Relaxed surfaces of AgMg2InTe4 (I-42m)

Miller indices refer to the conventional cell with roughly a = 6.6 Å, c = 12.9 Å. A slab's termination, or an adsorbate's site, needn't be the most stable one. Unless it was free, the lattice is the bulk crystal's, which may come from another functional.

A (001) slab with H added as an adsorbate (Ag2HIn2Mg4Te8, net moment 0.3 μB), relaxed in r2SCAN+rVV10 with the first 9 atoms held:
17
Lattice="6.4839 0 0 0 6.4839 0 0 0 27.1184" pbc="T T F"
Te 4.689 1.513 7.459
Te 1.794 4.971 7.459
Mg 0 3.242 8.462
Ag 0 0 8.977
In 3.242 3.242 9.044
Te 1.496 1.726 10.748
Te 4.988 4.758 10.748
Mg 3.242 0 12.062
Mg 0 3.242 12.557
Te 1.825 4.881 13.83
Te 4.676 1.59 13.904
In 6.377 6.354 15.301
Ag 3.262 2.721 16.03
Mg 2.852 5.423 16.701
Te 5.372 4.492 17.039
H 2.279 3.649 17.119
Te 1.348 1.1 17.307
